Relaxed structures from a DFT study of gaseous Ir(O2CH)3; name: tris(formato)iridium

They can include metastable forms and fragments. An ion may have rearranged or come apart. Learned potentials proposed many of the starting structures.

The neutral form of Ir(O2CH)3 (3 C, 3 H, 1 Ir and 6 O atoms, singlet), relaxed in ωB97X-D3(BJ):
13
pbc="F F F"
Ir 0 0.001 0
O -0.351 0.038 -2.044
C -0.04 -1.188 -2.123
O 0.292 -1.767 -1.047
H -0.06 -1.726 -3.085
O -0.075 1.974 0.638
C 1.08 2.176 0.157
O 1.648 1.195 -0.408
H 1.568 3.162 0.227
O -1.639 -0.945 0.851
C -1.039 -0.989 1.966
O 0.126 -0.492 2.012
H -1.509 -1.439 2.856

The cation of Ir(O2CH)3 (3 C, 3 H, 1 Ir and 6 O atoms, charge +1, doublet), relaxed in ωB97X-D3(BJ):
13
pbc="F F F"
Ir 0.001 0.001 0.001
O -0.326 0.056 -1.995
C -0.042 -1.183 -2.101
O 0.268 -1.739 -0.995
H -0.063 -1.724 -3.059
O -0.082 1.917 0.644
C 1.068 2.16 0.149
O 1.603 1.159 -0.432
H 1.553 3.145 0.216
O -1.594 -0.941 0.81
C -1.026 -0.978 1.952
O 0.134 -0.447 1.969
H -1.494 -1.427 2.841

The anion of Ir(O2CH)3 (3 C, 3 H, 1 Ir and 6 O atoms, charge -1, doublet), relaxed in ωB97X-D3(BJ):
13
pbc="F F F"
Ir 0.002 -0.152 -0.256
O -0.059 -0.134 -2.404
C -0.004 -1.395 -2.405
O 0.056 -2.022 -1.311
H -0.007 -1.951 -3.365
O -0.098 1.79 0.364
C 1.065 2.326 0.276
O 2.092 1.775 -0.121
H 1.085 3.395 0.601
O -2.09 -0.967 1.483
C -1.062 -0.913 2.158
O 0.104 -0.584 1.735
H -1.084 -1.168 3.245
